Relaxed structures from a DFT study of these cases:
- an O vacancy with added 2 H near the interface of amorphous SiO2 on amorphous InGaZnO4 (model 2)
- an O vacancy near the interface of amorphous SiO2 on amorphous InGaZnO4 (model 2)

They can include metastable forms and reference structures, such as a clean host or a free molecule. Learned potentials proposed many of the starting structures, and made any amorphous part.

A periodic cell (Ga20H2In20O149Si35Zn20, charge +2), relaxed in r2SCAN:
246
Lattice="11 0 0 0 11 0 0 0 26.7144" pbc="T T T"
O 3.495 9.038 0.149
In 0.01 9.078 0.126
O 7.002 1.574 0.203
Zn 9.033 1.192 0.278
In 8.551 6.049 0.384
O 7.349 4.126 0.453
Zn 10.678 3.561 0.642
O 6.648 6.918 0.744
O 6.878 9.544 0.724
Zn 5.934 0.238 0.992
O 9.732 10.556 1.009
Ga 2.56 10.528 1.132
Zn 2.631 7.549 1.253
O 9.659 7.794 1.281
O 3.936 6.237 1.687
O 4.264 0.029 1.773
O 9.503 2.442 1.79
Zn 2.323 2.565 1.772
O 1.427 9.183 1.816
O 0.985 4.082 1.995
O 1.637 0.848 2.166
O 9.163 5.327 2.224
In 8.405 9.301 2.303
Zn 10.57 0.746 2.488
Zn 10.666 6.686 2.545
In 7.885 3.465 2.628
In 5.675 6.672 2.636
O 3.546 3.357 2.939
O 1.49 6.867 2.946
In 2.828 5.257 3.221
O 6.594 2.012 3.35
O 7.461 7.648 3.428
Ga 4.594 10.267 3.463
O 8.953 10.864 3.545
O 6.743 5.079 3.646
Ga 1.663 8.616 3.672
O 3.562 8.757 3.675
O 6.417 10.204 3.667
In 0.041 3.644 3.815
Zn 4.805 2.411 4.02
Ga 8.458 5.982 3.967
O 0.16 1.665 4.229
Zn 1.924 0.856 4.317
O 4.43 6.266 4.421
O 3.885 0.629 4.481
Ga 7.356 0.707 4.466
O 9.127 4.089 4.452
O 10.029 6.8 4.494
O 0.934 10.038 4.624
O 1.534 4.663 5.061
Zn 6.912 8.695 5.116
Zn 10.082 0.104 5.176
Ga 5.704 5.142 5.364
Ga 3.729 7.731 5.473
O 1.808 7.785 5.54
O 4.536 3.655 5.575
O 8.653 1.38 5.662
O 5.062 9.025 5.92
Ga 2.744 3.628 6.134
O 6.688 6.737 6.076
O 8.346 9.581 6.072
O 6.205 0.96 6.197
O 2.339 1.808 6.241
In 0.234 6.357 6.185
O 7.016 4.228 6.418
In 4.327 0.079 6.508
In 9.052 3.271 6.472
Ga 1.096 9.495 6.476
O 10.994 10.982 6.934
O 4.026 6.666 7.019
O 9.536 5.329 7.113
O 2.723 9.868 7.231
Zn 7.894 0.406 7.308
Zn 6.171 2.676 7.29
Ga 7.728 5.801 7.33
Ga 0.891 1.499 7.417
O 10.921 3.055 7.438
O 10.875 8.32 7.432
Zn 5.612 7.761 7.474
Ga 9.049 8.841 7.574
O 2.802 4.125 7.889
O 8.045 2.281 8.145
O 1.082 6.098 8.191
Ga 2.993 5.972 8.356
O 8.183 7.414 8.352
O 4.438 0.628 8.56
Zn 0.122 4.465 8.783
O 8.38 10.131 8.77
Zn 3.356 2.517 8.858
O 5.402 3.061 9.006
O 5.434 8.761 9.02
O 1.692 1.428 9.069
O 7.192 5.244 9.067
Ga 0.67 7.82 9.233
In 3.551 9.719 9.158
O 2.589 7.75 9.522
Ga 8.602 2.698 9.835
O 4.176 5.752 9.8
Ga 8.721 6.165 9.813
Ga 5.659 4.642 9.923
O 0.511 9.58 10.01
Zn 9.829 10.565 10.025
O 9.97 1.501 10.137
O 9.49 4.38 10.162
O 10.33 7.067 10.225
In 7.031 8.927 10.3
In 5.262 1.333 10.435
Ga 0.702 1.976 10.495
O 3.673 2.633 10.838
O 1.036 3.818 10.769
O 3.497 10.605 11.034
O 7.349 2.145 11.108
Ga 3.707 7.078 11.115
O 7.887 7.106 11.181
O 6.091 10.611 11.3
O 8.728 9.725 11.514
Ga 2.73 3.918 11.638
In 1.575 10.112 11.72
O 5.894 4.731 11.754
O 5.316 7.858 11.836
Zn 10.567 4.667 11.913
O 0.907 1.095 12.075
O 2.973 5.687 12.213
In 9.656 7.935 12.251
O 2.718 8.267 12.254
In 7.623 0.384 12.434
Zn 6.898 3.373 12.683
In 4.405 9.64 12.724
O 10.784 6.292 12.846
In 6.688 6.402 12.771
Zn 1.463 7.061 13.156
O 0.317 9.048 13.284
O 2.564 3.424 13.41
O 6.146 1.81 13.472
O 8.063 4.726 13.532
O 10.328 3.458 13.586
O 8.98 0.702 13.843
O 8.172 7.551 13.844
O 2.448 10.494 13.768
In 0.933 2.091 13.863
In 3.451 5.088 14.234
O 5.591 10.44 14.185
O 5.267 6.227 14.406
Si 1.15 9.855 14.46
Si 9.161 4.075 14.561
Si 5.589 0.957 14.745
O 0.173 0.065 14.971
O 2.179 6.521 15.078
Si 9.536 10.957 15.129
O 4.139 1.5 15.253
O 8.991 9.466 15.335
O 8.283 2.991 15.393
Si 8.191 8.077 15.372
O 1.603 2.443 15.715
Si 5.305 7.222 15.719
O 4.045 8.24 15.664
O 1.453 8.937 15.747
O 9.838 4.966 15.768
O 6.632 8.096 15.842
O 6.592 1.104 16.026
Si 3.128 2.396 16.114
O 3.837 3.97 16.117
Si 2.526 7.782 16.053
Si 7.98 1.813 16.447
O 9.196 0.759 16.483
O 8.928 7.225 16.526
O 5.076 6.19 16.956
Si 9.365 5.788 17.081
Si 4.599 4.717 17.391
O 2.494 7.544 17.645
O 3.101 1.987 17.672
O 5.838 3.826 17.845
O 8.142 5.056 17.857
O 7.957 2.391 17.956
O 10.486 6.037 18.248
O 0.678 0.785 18.429
Si 7.342 3.784 18.435
O 3.559 4.821 18.607
Si 1.948 1.787 18.77
Si 2.53 7.919 19.21
O 1.286 3.196 19.268
O 9.84 9.751 19.312
O 2.913 9.453 19.532
Si 10.807 0.054 19.593
Si 10.798 6.516 19.756
O 1.099 7.45 19.811
O 2.821 1.114 19.965
O 3.624 7.04 20
O 7.322 3.78 20.055
Si 3.731 5.445 20.09
O 9.855 1.114 20.398
O 9.649 7.4 20.503
Si 9.253 8.976 20.648
Si 2.509 10.647 20.56
Si 1.212 3.967 20.676
O 0.009 5.132 20.699
O 5.184 5.177 20.676
O 0.909 10.549 20.687
O 2.581 4.761 20.999
O 7.661 9.029 21.023
Si 6.448 4.405 21.243
Si 9.365 0.556 21.844
O 0.959 2.861 21.826
O 9.783 9.943 21.901
O 7.747 0.518 21.994
O 7.39 5.53 21.959
O 3.168 10.601 22.012
H 10.199 5.117 22.203
O 5.934 3.305 22.29
O 5.599 9.888 22.343
Si 7.189 9.998 22.269
O 10.032 1.476 22.991
Si 4.383 10.678 23.048
O 9.727 5.069 23.104
Si 0.446 2.232 23.212
Si 8.247 5.947 23.214
O 8.859 7.412 23.291
O 4.941 1.149 23.429
Si 5.352 2.685 23.648
O 7.754 9.651 23.773
O 1.41 1.27 24.081
O 3.992 3.414 24.203
O 0.343 3.499 24.212
O 0.91 6.041 24.255
Si 8.829 8.624 24.402
O 3.873 9.988 24.409
Si 10.775 4.94 24.485
H 7.65 5.482 24.467
O 6.517 2.955 24.765
O 3.154 7.414 24.753
O 10.222 9.13 24.928
Si 2.04 6.424 25.384
O 5.529 8.283 25.409
Si 3.955 8.699 25.365
Si 1.245 1.317 25.715
Si 3.499 3.583 25.739
O 8.061 7.865 25.676
O 2.73 5.003 25.872
O 9.982 4.99 25.885
O 10.824 1.905 26.234
O 2.435 2.405 26.269
O 1.537 10.839 26.288
Si 6.428 3.039 26.397
Si 6.68 8.233 26.507
O 1.257 7.163 26.581
O 4.819 3.316 26.681

A periodic cell (Ga20H2In20O149Si35Zn20, charge +2), relaxed in r2SCAN:
246
Lattice="11 0 0 0 11 0 0 0 26.7144" pbc="T T T"
O 3.396 8.983 0.065
In 10.914 9.109 0.142
Zn 9.023 1.239 0.249
O 7.354 4.116 0.401
In 8.591 6.036 0.42
O 6.822 9.495 0.547
Zn 5.843 0.161 0.67
O 6.674 6.881 0.743
Zn 10.751 3.518 0.896
Ga 2.513 10.52 1.041
O 9.649 10.599 1.03
Zn 2.546 7.521 1.2
O 9.589 7.829 1.314
O 4.249 0.022 1.633
O 3.885 6.248 1.661
O 9.425 2.4 1.835
O 1.382 9.195 1.771
Zn 2.406 2.505 1.898
O 1.62 0.821 2.147
O 1.057 4.021 2.23
O 9.094 5.359 2.319
In 8.286 9.335 2.27
Zn 10.511 0.739 2.519
In 5.635 6.654 2.611
Zn 10.597 6.731 2.606
In 7.909 3.493 2.74
O 3.699 3.422 2.859
O 1.443 6.88 2.937
In 2.789 5.25 3.204
O 6.604 2.028 3.368
O 7.393 7.669 3.425
Ga 4.578 10.301 3.351
Ga 1.661 8.627 3.635
O 3.552 8.789 3.633
O 6.395 10.21 3.605
O 8.922 10.829 3.575
O 6.713 5.09 3.681
Zn 4.823 2.429 4.037
In 0.063 3.626 4.02
Ga 8.396 6.04 4.022
O 0.147 1.62 4.248
Zn 1.905 0.806 4.307
O 3.875 0.638 4.415
O 4.399 6.269 4.405
Ga 7.348 0.702 4.457
O 9.126 4.099 4.528
O 9.979 6.834 4.554
O 0.919 10.02 4.611
O 1.565 4.688 5.127
Zn 6.878 8.719 5.1
Zn 10.045 0.072 5.201
Ga 5.671 5.159 5.383
Ga 3.717 7.73 5.458
O 1.807 7.787 5.533
O 4.53 3.65 5.598
O 8.636 1.377 5.675
O 5.044 9.021 5.912
O 6.698 6.737 6.064
O 8.312 9.581 6.083
O 6.181 0.955 6.174
O 2.347 1.798 6.237
Ga 2.755 3.624 6.181
In 0.214 6.375 6.216
O 6.988 4.232 6.439
In 4.299 0.083 6.471
In 9.017 3.26 6.524
Ga 1.093 9.479 6.463
O 10.995 10.966 6.931
O 4.038 6.641 7.001
O 9.529 5.321 7.161
O 2.715 9.872 7.22
Zn 7.863 0.393 7.309
Zn 6.141 2.669 7.288
Ga 7.716 5.798 7.341
Ga 0.892 1.482 7.415
O 10.933 3.05 7.408
O 10.863 8.316 7.431
Zn 5.608 7.765 7.461
Ga 9.033 8.835 7.577
O 2.796 4.12 7.93
O 8.019 2.261 8.164
O 1.086 6.097 8.196
Ga 3 5.98 8.36
O 8.167 7.413 8.359
O 4.441 0.629 8.539
Zn 0.135 4.45 8.781
O 8.374 10.128 8.772
Zn 3.353 2.502 8.88
O 5.394 3.057 9.014
O 5.432 8.756 9.011
O 1.688 1.419 9.069
O 7.197 5.23 9.076
In 3.557 9.724 9.146
Ga 0.672 7.819 9.238
O 2.594 7.751 9.51
Ga 8.604 2.685 9.847
O 4.186 5.76 9.799
Ga 8.729 6.148 9.812
Ga 5.659 4.638 9.927
O 0.507 9.574 10.012
Zn 9.822 10.557 10.029
O 9.98 1.493 10.124
O 9.499 4.364 10.162
O 10.33 7.061 10.22
In 7.026 8.905 10.3
In 5.268 1.325 10.43
Ga 0.709 1.969 10.504
O 1.048 3.812 10.766
O 3.673 2.615 10.855
O 3.494 10.6 11.025
O 7.352 2.128 11.11
Ga 3.712 7.076 11.117
O 7.89 7.087 11.178
O 6.087 10.598 11.287
O 8.724 9.71 11.511
Ga 2.74 3.915 11.647
In 1.575 10.108 11.719
O 5.893 4.722 11.756
O 5.322 7.858 11.831
Zn 10.581 4.654 11.914
O 0.913 1.091 12.083
O 2.983 5.686 12.216
In 9.657 7.924 12.248
O 2.719 8.263 12.247
In 7.607 0.361 12.442
Zn 6.91 3.367 12.675
In 4.401 9.635 12.723
O 10.795 6.285 12.838
In 6.688 6.391 12.77
Zn 1.465 7.066 13.17
O 0.329 9.037 13.287
O 2.565 3.433 13.419
O 6.163 1.812 13.466
O 8.07 4.705 13.534
O 10.334 3.426 13.566
O 8.168 7.545 13.828
O 2.458 10.486 13.769
O 8.96 0.647 13.855
In 0.955 2.082 13.88
O 5.593 10.453 14.166
In 3.443 5.1 14.25
O 5.268 6.236 14.403
Si 9.178 4.051 14.55
Si 1.159 9.851 14.464
Si 5.598 0.966 14.739
O 0.182 0.067 14.957
O 2.175 6.532 15.102
Si 9.547 10.913 15.132
O 4.16 1.539 15.239
O 9.059 9.402 15.349
O 8.33 2.965 15.409
Si 8.178 8.059 15.359
O 4.033 8.275 15.607
O 1.63 2.458 15.729
O 9.874 4.962 15.723
Si 5.296 7.265 15.693
O 6.61 8.161 15.789
O 1.445 8.945 15.763
O 6.604 1.089 16.016
Si 3.157 2.423 16.124
O 3.844 4.01 16.142
Si 2.536 7.803 16.065
Si 8.001 1.776 16.445
O 9.201 0.705 16.487
O 8.805 7.141 16.517
O 5.055 6.26 16.951
Si 9.443 5.774 17.055
Si 4.681 4.753 17.375
O 6.003 3.91 17.643
O 3.165 1.994 17.673
O 2.58 7.601 17.662
O 7.977 2.329 17.962
O 8.376 4.97 17.983
O 10.65 6.166 18.072
O 0.745 0.801 18.398
Si 7.418 3.755 18.407
O 3.779 4.76 18.698
Si 2.01 1.8 18.773
Si 2.596 7.947 19.239
O 9.893 9.758 19.176
O 1.363 3.194 19.284
Si 10.851 0.048 19.527
Si 10.871 6.557 19.629
O 3.028 9.458 19.623
O 1.131 7.555 19.792
O 2.88 1.122 19.963
O 7.201 3.693 20.012
O 3.661 7.02 20.016
Si 3.817 5.436 20.169
O 9.857 1.066 20.337
O 9.636 7.387 20.299
O 0.108 5.192 20.487
Si 9.24 8.943 20.459
O 0.942 10.552 20.643
Si 2.545 10.676 20.584
Si 1.224 4.028 20.659
O 7.636 9.023 20.799
O 5.247 5.24 20.885
O 2.644 4.736 21.028
Si 6.344 4.147 21.267
Si 9.383 0.447 21.764
O 9.777 9.834 21.761
O 0.864 2.998 21.854
O 7.768 0.418 21.966
O 5.564 2.944 22.055
Si 7.181 9.89 22.119
O 3.153 10.732 22.071
O 5.579 9.923 22.207
O 7.357 4.726 22.399
O 10.07 1.285 22.937
H 10.298 7.45 23.03
Si 4.402 10.609 23.057
Si 0.221 2.384 23.185
O 9.39 7.361 23.331
Si 5.17 2.586 23.55
O 7.686 9.344 23.57
O 4.989 1.013 23.718
O 10.495 3.571 23.995
Si 7.23 4.858 23.978
O 1.33 1.683 24.138
O 3.89 3.357 24.162
O 0.54 5.91 24.349
Si 8.872 8.538 24.33
O 3.889 9.791 24.326
H 6.225 5.804 24.454
O 6.512 3.3 24.553
O 8.648 5.159 24.642
O 2.918 7.33 24.679
Si 10.297 4.928 24.788
O 10.048 9.355 25.012
Si 1.779 6.363 25.343
Si 3.848 8.526 25.309
O 5.397 8.021 25.408
O 8.016 7.747 25.549
Si 1.201 1.424 25.74
Si 3.41 3.6 25.708
O 2.586 4.979 25.795
O 1.511 10.912 26.201
O 10.8 1.989 26.304
O 2.439 2.424 26.35
Si 6.402 3.103 26.349
O 10.289 4.956 26.412
Si 6.647 8.118 26.402
O 4.813 3.396 26.545
O 6.901 1.571 26.616
O 1.128 7.18 26.568

A periodic cell (Ga20H2In20O149Si35Zn20, charge +2), relaxed in r2SCAN:
246
Lattice="11 0 0 0 11 0 0 0 26.7144" pbc="T T T"
O 3.392 9.011 0.046
In 10.941 9.045 0.068
O 6.938 1.532 0.162
Zn 8.994 1.219 0.304
In 8.574 5.912 0.423
O 7.354 4.051 0.49
O 6.807 9.456 0.616
O 6.71 6.839 0.665
Zn 5.858 0.146 0.84
Zn 10.788 3.454 0.904
O 9.668 10.522 0.945
Ga 2.496 10.509 1.053
Zn 2.585 7.534 1.212
O 9.599 7.752 1.226
O 3.916 6.25 1.665
O 4.217 10.982 1.699
O 1.374 9.175 1.773
O 9.478 2.357 1.886
Zn 2.427 2.49 1.891
O 1.606 0.815 2.145
O 1.078 4.011 2.23
In 8.343 9.273 2.24
O 9.129 5.311 2.323
Zn 10.548 0.69 2.512
In 5.678 6.614 2.592
Zn 10.621 6.683 2.553
In 7.902 3.444 2.705
O 3.684 3.39 2.918
O 1.458 6.859 2.927
In 2.805 5.237 3.206
O 6.608 1.997 3.393
O 7.423 7.63 3.397
Ga 4.571 10.262 3.406
O 8.952 10.79 3.531
Ga 1.649 8.602 3.641
O 6.398 10.184 3.621
O 6.734 5.06 3.677
O 3.54 8.755 3.656
In 0.069 3.598 4.005
Ga 8.434 5.983 4.017
Zn 4.835 2.402 4.071
Zn 1.916 0.8 4.334
O 0.162 1.598 4.272
O 4.421 6.246 4.402
O 3.876 0.615 4.452
Ga 7.363 0.662 4.453
O 9.131 4.069 4.527
O 10.007 6.809 4.527
O 0.92 10.002 4.618
O 1.567 4.67 5.133
Zn 6.896 8.68 5.087
Zn 10.061 0.043 5.193
Ga 5.69 5.142 5.38
Ga 3.725 7.708 5.452
O 1.81 7.768 5.537
O 4.551 3.633 5.63
O 8.646 1.337 5.665
O 5.056 9.004 5.905
O 6.708 6.725 6.066
O 8.331 9.555 6.063
O 6.19 0.94 6.194
Ga 2.763 3.615 6.187
In 0.23 6.356 6.205
O 2.356 1.791 6.262
O 7.008 4.221 6.441
In 4.316 0.063 6.496
In 9.024 3.234 6.513
Ga 1.103 9.464 6.471
O 0.005 10.951 6.94
O 4.041 6.635 7.005
O 9.545 5.307 7.155
O 2.725 9.855 7.232
Zn 7.864 0.381 7.308
Zn 6.139 2.667 7.289
Ga 7.732 5.787 7.342
Ga 0.897 1.469 7.428
O 10.925 3.029 7.425
O 10.872 8.303 7.435
Zn 5.611 7.757 7.461
Ga 9.043 8.823 7.568
O 2.802 4.113 7.938
O 8.028 2.251 8.162
O 1.095 6.092 8.202
Ga 3.009 5.969 8.366
O 8.18 7.403 8.357
O 4.441 0.626 8.557
Zn 0.118 4.456 8.765
O 8.384 10.118 8.763
Zn 3.354 2.495 8.888
O 5.407 3.055 9.023
O 5.441 8.758 9.01
O 1.687 1.414 9.088
O 7.21 5.223 9.081
Ga 0.681 7.811 9.239
In 3.559 9.719 9.16
O 2.603 7.745 9.52
Ga 8.613 2.689 9.84
O 4.202 5.761 9.805
Ga 8.735 6.152 9.818
Ga 5.672 4.636 9.937
O 0.521 9.57 10.017
Zn 9.838 10.555 10.011
O 9.981 1.491 10.144
O 9.509 4.366 10.168
O 10.337 7.062 10.227
In 7.033 8.915 10.3
In 5.278 1.329 10.437
Ga 0.708 1.975 10.519
O 1.054 3.812 10.791
O 3.684 2.62 10.863
O 3.504 10.604 11.037
O 7.367 2.143 11.114
Ga 3.72 7.081 11.119
O 7.897 7.097 11.183
O 6.103 10.607 11.297
O 8.738 9.72 11.505
Ga 2.747 3.914 11.657
In 1.582 10.119 11.726
O 5.916 4.729 11.768
O 5.329 7.865 11.838
Zn 10.591 4.661 11.925
O 0.919 1.101 12.102
O 2.991 5.69 12.217
In 9.667 7.935 12.247
O 2.727 8.27 12.253
In 7.638 0.38 12.43
Zn 6.941 3.381 12.69
In 4.41 9.644 12.732
O 10.794 6.294 12.848
In 6.7 6.404 12.778
Zn 1.47 7.07 13.157
O 0.334 9.053 13.29
O 2.59 3.438 13.433
O 6.199 1.819 13.474
O 10.365 3.454 13.607
O 8.089 4.718 13.574
O 8.177 7.561 13.837
O 2.467 10.493 13.782
O 8.959 0.641 13.88
In 0.978 2.093 13.9
In 3.463 5.116 14.246
O 5.58 10.469 14.184
O 5.28 6.256 14.416
Si 1.165 9.859 14.469
Si 9.205 4.075 14.589
Si 5.622 0.983 14.746
O 0.194 0.077 14.972
O 2.175 6.537 15.084
Si 9.56 10.914 15.151
O 4.198 1.59 15.252
O 8.374 2.975 15.446
Si 8.175 8.076 15.368
O 9.088 9.397 15.379
O 4.026 8.284 15.616
Si 5.303 7.291 15.7
O 1.659 2.469 15.751
O 9.888 4.993 15.776
O 6.604 8.209 15.777
O 1.441 8.946 15.768
O 6.632 1.092 16.023
Si 3.19 2.464 16.136
Si 2.529 7.799 16.053
O 3.846 4.063 16.162
O 9.22 0.702 16.512
Si 8.023 1.779 16.465
O 8.748 7.142 16.545
O 5.086 6.297 16.971
Si 9.425 5.802 17.1
Si 4.729 4.78 17.38
O 6.057 3.922 17.556
O 2.561 7.554 17.647
O 3.219 2.057 17.693
O 7.99 2.322 17.987
O 8.4 4.966 18.041
O 10.586 6.271 18.152
O 0.79 0.877 18.343
Si 7.418 3.749 18.413
Si 2.052 1.86 18.776
O 3.908 4.766 18.756
O 9.898 9.81 19.104
Si 2.621 7.963 19.206
O 1.412 3.252 19.309
Si 10.881 0.107 19.441
O 3.047 9.49 19.521
Si 10.904 6.616 19.696
O 1.159 7.612 19.805
O 2.887 1.141 19.969
O 7.128 3.697 19.998
O 3.693 7.062 19.997
O 9.904 1.145 20.242
Si 3.9 5.488 20.206
Si 9.262 9.067 20.415
O 0.151 5.247 20.536
O 9.703 7.486 20.481
O 0.942 10.545 20.544
Si 2.546 10.669 20.524
Si 1.287 4.081 20.691
O 7.658 9.092 20.77
O 2.703 4.796 21.044
O 5.32 5.365 20.962
Si 6.475 4.307 21.316
Si 9.379 0.576 21.667
O 9.773 9.958 21.71
O 7.753 0.556 21.776
O 0.921 3.05 21.879
Si 7.166 10.052 22.024
O 3.111 10.629 22.02
O 7.697 5.075 22.106
O 5.579 9.965 22.141
H 9.237 7.365 22.16
O 5.812 3.189 22.261
O 10.047 1.383 22.862
Si 4.38 10.648 22.995
O 8.784 7.35 23.05
Si 0.246 2.412 23.187
Si 7.84 5.951 23.426
O 4.927 1.079 23.523
O 7.744 9.639 23.514
Si 5.289 2.641 23.673
O 10.543 3.586 24.025
H 6.541 6.344 23.95
O 1.308 1.639 24.13
O 3.932 3.369 24.228
Si 8.784 8.674 24.258
O 3.929 9.835 24.298
O 0.609 5.927 24.361
O 8.827 5.389 24.567
O 2.954 7.358 24.661
O 6.469 2.986 24.761
Si 10.4 4.941 24.823
O 10.194 9.084 24.794
Si 1.851 6.372 25.348
Si 3.854 8.575 25.287
O 7.97 7.898 25.449
O 5.395 8.058 25.407
Si 1.194 1.411 25.741
Si 3.452 3.596 25.762
O 2.634 4.996 25.839
O 1.499 10.891 26.196
O 10.782 1.951 26.302
O 2.412 2.43 26.355
Si 6.392 3.026 26.402
O 10.312 4.902 26.435
Si 6.638 8.133 26.403
O 1.178 7.185 26.568
O 4.793 3.362 26.687

A periodic cell (Ga20H2In20O149Si35Zn20, charge +2), relaxed in r2SCAN:
246
Lattice="11 0 0 0 11 0 0 0 26.7144" pbc="T T T"
In 0.024 9.249 0.036
O 6.818 1.352 0.092
In 8.325 5.47 0.135
O 3.438 9.092 0.082
Zn 8.894 1.209 0.268
O 7.179 3.819 0.527
O 6.736 6.72 0.636
H 9.154 7.721 0.618
O 6.746 9.33 0.774
Zn 5.753 10.976 0.789
Zn 10.764 3.416 0.869
O 9.618 10.582 0.997
Ga 2.493 10.599 1.095
Zn 2.603 7.617 1.21
O 9.725 7.966 1.361
O 3.934 6.316 1.65
O 4.183 0.053 1.765
O 9.395 2.386 1.819
Zn 2.365 2.6 1.841
O 1.374 9.265 1.779
O 1.565 0.92 2.132
O 9.023 5.388 2.122
O 0.98 4.13 2.205
Zn 10.698 6.45 2.372
In 8.281 9.412 2.359
Zn 10.496 0.78 2.507
In 5.692 6.668 2.578
In 7.87 3.435 2.758
O 3.605 3.45 2.923
O 1.461 6.914 2.868
In 2.816 5.326 3.207
O 7.424 7.686 3.396
O 6.547 2.043 3.46
Ga 4.548 10.297 3.458
Ga 1.586 8.644 3.632
O 8.907 10.931 3.58
O 6.733 5.116 3.659
O 3.49 8.804 3.665
O 6.378 10.224 3.666
Ga 8.454 6.043 3.884
In 0.094 3.666 4.041
Zn 4.761 2.455 4.068
Zn 1.884 0.855 4.328
O 0.132 1.665 4.262
O 9.122 4.118 4.443
O 4.418 6.314 4.389
O 10.069 6.764 4.382
O 3.842 0.662 4.48
Ga 7.303 0.726 4.536
O 0.879 10.063 4.608
O 1.573 4.748 5.13
Zn 6.86 8.706 5.133
Zn 10.029 0.126 5.214
Ga 5.679 5.202 5.361
Ga 3.681 7.77 5.438
O 1.76 7.821 5.507
O 4.524 3.704 5.623
O 8.62 1.422 5.709
O 5.009 9.066 5.904
O 8.327 9.593 6.038
O 6.632 6.795 6.089
O 6.171 0.98 6.23
Ga 2.747 3.688 6.202
In 0.188 6.421 6.177
O 2.321 1.867 6.251
O 6.988 4.282 6.417
In 4.285 0.11 6.521
In 9.002 3.331 6.501
Ga 1.066 9.527 6.464
O 10.982 0.021 6.939
O 3.968 6.694 6.987
O 9.493 5.396 7.062
O 2.687 9.896 7.233
Zn 6.127 2.737 7.287
Ga 7.697 5.866 7.326
Zn 7.867 0.477 7.361
Ga 0.865 1.544 7.42
O 10.908 3.116 7.405
O 10.838 8.361 7.414
Zn 5.532 7.799 7.475
Ga 9.009 8.884 7.567
O 2.758 4.173 7.958
O 8.009 2.344 8.166
O 1.046 6.144 8.184
Ga 2.963 6.041 8.372
O 8.156 7.46 8.359
O 4.401 0.667 8.57
Zn 0.185 4.472 8.81
O 8.357 10.178 8.758
Zn 3.333 2.544 8.891
O 5.371 3.104 9.01
O 5.399 8.808 9.014
O 1.662 1.471 9.072
O 7.192 5.268 9.056
Ga 0.643 7.86 9.226
In 3.511 9.76 9.172
O 2.563 7.777 9.512
O 4.195 5.826 9.782
Ga 8.714 6.189 9.811
Ga 8.595 2.737 9.852
Ga 5.653 4.686 9.919
O 0.497 9.621 9.999
Zn 9.802 10.591 10.032
O 9.961 1.53 10.124
O 9.493 4.41 10.159
O 10.305 7.116 10.219
In 6.988 8.934 10.316
In 5.261 1.37 10.439
Ga 0.688 1.993 10.52
O 1.032 3.842 10.765
O 3.661 2.648 10.861
O 3.466 10.63 11.048
O 7.341 2.163 11.107
Ga 3.707 7.104 11.128
O 7.866 7.117 11.178
O 6.066 10.639 11.29
O 8.699 9.74 11.502
Ga 2.721 3.939 11.656
O 5.896 4.755 11.746
In 1.547 10.132 11.73
O 5.311 7.898 11.843
Zn 10.554 4.674 11.926
O 0.895 1.12 12.098
O 2.988 5.703 12.217
In 9.638 7.956 12.25
O 2.7 8.284 12.246
In 7.587 0.39 12.453
Zn 6.908 3.401 12.677
In 4.372 9.668 12.748
O 10.776 6.314 12.825
In 6.678 6.419 12.78
Zn 1.456 7.07 13.156
O 0.306 9.07 13.281
O 2.54 3.454 13.422
O 6.163 1.849 13.472
O 8.067 4.732 13.542
O 10.328 3.454 13.575
O 8.156 7.573 13.828
O 2.442 10.501 13.782
O 8.958 0.666 13.852
In 0.94 2.102 13.906
O 5.589 10.493 14.167
In 3.44 5.1 14.265
O 5.26 6.241 14.408
Si 1.139 9.866 14.47
Si 9.173 4.081 14.565
Si 5.598 1.005 14.748
O 0.17 0.085 14.97
O 2.151 6.536 15.062
Si 9.531 10.938 15.139
O 4.158 1.583 15.235
O 8.336 2.988 15.422
Si 8.161 8.083 15.364
O 9.04 9.427 15.351
O 4.008 8.277 15.586
O 1.631 2.479 15.748
O 9.873 4.998 15.728
Si 5.281 7.279 15.694
O 6.589 8.185 15.778
O 1.42 8.94 15.754
O 6.602 1.123 16.025
Si 2.511 7.794 16.04
Si 3.157 2.441 16.15
O 3.822 4.036 16.178
O 9.19 0.728 16.494
Si 7.997 1.808 16.468
O 8.785 7.163 16.519
O 5.044 6.285 16.957
Si 9.441 5.806 17.066
Si 4.712 4.768 17.387
O 6.054 3.932 17.551
O 2.551 7.535 17.622
O 3.183 1.972 17.686
O 7.987 2.355 17.986
O 8.39 4.995 17.997
O 10.644 6.208 18.08
O 0.745 0.822 18.378
Si 7.418 3.786 18.415
Si 2.02 1.797 18.786
O 3.903 4.743 18.763
Si 2.591 7.937 19.186
O 9.831 9.781 19.177
O 1.419 3.219 19.273
Si 10.831 0.055 19.487
O 3.01 9.469 19.485
Si 10.878 6.582 19.644
O 1.138 7.577 19.778
O 2.855 1.097 19.99
O 7.139 3.763 19.999
O 3.67 7.047 19.977
Si 3.887 5.48 20.21
O 9.88 1.116 20.288
O 9.651 7.415 20.324
O 0.144 5.207 20.478
Si 9.238 8.968 20.496
Si 2.513 10.615 20.524
Si 1.278 4.056 20.648
O 0.913 10.496 20.573
O 7.64 9.012 20.881
O 2.692 4.768 21.035
O 5.306 5.398 20.965
Si 6.5 4.385 21.326
Si 9.347 0.527 21.703
O 7.726 0.498 21.836
O 0.913 3.001 21.823
O 9.757 9.918 21.766
O 3.092 10.516 22.014
O 7.707 5.164 22.101
Si 7.174 9.982 22.127
O 5.579 9.911 22.213
O 5.83 3.253 22.261
O 9.997 1.395 22.879
Si 4.359 10.628 22.98
Si 0.223 2.404 23.135
O 8.86 7.413 23.181
O 4.822 1.118 23.407
Si 7.917 6.109 23.377
Si 5.224 2.656 23.61
O 7.721 9.637 23.648
O 10.607 3.632 23.97
H 6.603 6.401 23.959
O 1.27 1.612 24.094
O 3.875 3.4 24.19
Si 8.828 8.639 24.283
O 0.608 5.993 24.383
O 3.947 9.893 24.351
O 8.788 5.34 24.576
O 2.972 7.409 24.722
O 6.374 2.9 24.758
Si 10.411 4.972 24.775
O 10.198 9.186 24.857
Si 3.891 8.623 25.322
Si 1.844 6.43 25.377
O 5.434 8.092 25.449
O 8.092 7.94 25.641
Si 1.116 1.427 25.696
Si 3.37 3.605 25.714
O 2.623 5.037 25.847
O 1.483 10.93 26.213
O 10.688 1.925 26.251
O 2.276 2.494 26.318
Si 6.233 2.831 26.376
O 10.306 4.877 26.398
Si 6.674 8.078 26.448
O 1.169 7.244 26.599
O 4.663 3.234 26.671
